Relaxed structures: Fm-3m NaF(100) on Fm-3m CaTe(100)

2 cells of NaF(100) on 1 of CaTe(100), with [010] along [011]; the film is strained by −1.1% and −1.1% in the plane and +0.6% along its normal. The learned potential PET-MAD placed the film on the substrate, for up to three pairs of terminations. DFT then relaxed up to 6 Å on each side of the interface, with the rest of the substrate held and the rest of the film rigid, and the same atoms of each slab alone.

The interface (6 Ca, 16 F, 16 Na and 6 Te atoms), relaxed in r2SCAN+rVV10:
44
Lattice="4.497 0 0 0 4.497 0 0 0 50.4" pbc="T T F"
Te 0.003 4.496 7.664
Ca 2.253 2.248 7.829
Ca 0.007 0.003 10.869
Te 2.251 2.25 10.921
Te 0 0 14.075
Ca 2.248 2.248 14.075
Ca 0 0 17.255
Te 2.248 2.248 17.255
Ca 2.252 2.244 20.43
Te 0.004 4.492 20.425
Te 2.256 2.239 23.624
Ca 0.008 4.486 23.59
F 0.011 4.48 25.965
Na 0.011 2.231 26.46
Na 2.259 4.476 26.455
F 2.261 2.227 26.865
F 0.016 2.227 28.923
Na 0.017 4.476 28.942
F 2.266 4.475 28.922
Na 2.264 2.226 28.996
Na 0.022 2.226 31.247
F 0.022 4.475 31.244
Na 2.271 4.475 31.249
F 2.27 2.226 31.269
F 0.024 2.226 33.552
Na 2.273 2.226 33.552
Na 0.024 4.475 33.552
F 2.273 4.475 33.552
Na 0.024 2.226 35.839
F 2.273 2.226 35.839
F 0.024 4.475 35.839
Na 2.273 4.475 35.839
F 0.024 2.226 38.125
Na 2.273 2.226 38.125
Na 0.024 4.475 38.125
F 2.273 4.475 38.125
Na 0.03 2.23 40.428
F 2.28 2.23 40.421
F 0.031 4.479 40.421
Na 2.279 4.478 40.428
F 0.025 2.225 42.747
Na 2.273 2.225 42.71
Na 0.024 4.473 42.71
F 2.274 4.474 42.747

The strained slab of Fm-3m NaF(100) alone (16 F and 16 Na atoms), relaxed in r2SCAN+rVV10:
32
Lattice="4.497 0 0 0 4.497 0 0 0 30.24" pbc="T T F"
Na 0.03 2.221 7.096
F 2.279 2.221 7.077
F 0.03 4.47 7.082
Na 2.278 4.47 7.096
F 0.03 2.222 9.389
Na 2.278 2.222 9.382
Na 0.03 4.47 9.388
F 2.279 4.47 9.388
Na 0.032 2.222 11.687
F 2.28 2.222 11.686
F 0.032 4.471 11.687
Na 2.28 4.471 11.687
F 0.032 2.223 13.985
Na 2.28 2.223 13.985
Na 0.032 4.471 13.985
F 2.28 4.471 13.985
Na 0.032 2.223 16.272
F 2.28 2.223 16.272
F 0.032 4.471 16.272
Na 2.28 4.471 16.272
F 0.032 2.223 18.559
Na 2.28 2.223 18.559
Na 0.032 4.471 18.559
F 2.28 4.471 18.559
Na 0.038 2.227 20.861
F 2.287 2.227 20.854
F 0.039 4.475 20.854
Na 2.286 4.475 20.861
Na 2.28 2.222 23.143
Na 0.032 4.47 23.143
F 0.033 2.222 23.18
F 2.281 4.471 23.18
